Relaxed structures from a DFT study of the gas-phase oxidative addition Co(CH2CHCH2)(CO)2 + SiH2Cl2 → CoH(CH2CHCH2)(SiHCl2)(CO)2

They can include metastable forms and fragments. Learned potentials proposed many of the starting structures.

A free molecule (5 C, 2 Cl, 1 Co, 7 H, 2 O and 1 Si atoms, singlet), relaxed in ωB97X-D3(BJ):
18
pbc="F F F"
Co -0.293 0.107 -0.31
C 0.196 -1.719 -1.329
H -0.584 -2.331 -1.787
H 1.007 -1.405 -1.991
C 0.386 -1.77 0.054
H -0.293 -2.369 0.667
C 1.232 -0.804 0.683
H 2.175 -0.523 0.205
H 1.274 -0.797 1.777
C 0.816 1.201 -1.234
O 1.498 1.915 -1.794
C -1.796 0.457 -1.207
O -2.771 0.668 -1.749
Cl 1.267 2.655 1.606
Si -0.394 1.411 1.454
H -0.449 0.804 2.801
Cl -2.015 2.697 1.371
H -1.254 -0.198 0.784
